Relaxed crystal structures

BeTe (P63mc), relaxed in r2SCANh:
{"group": "P6_3mc", "cell": {"a": 3.983, "c": 6.567}, "sites": [["Be", "2b", "1/3", "2/3", 0], ["Te", "2b", "1/3", "2/3", 0.3737]]}
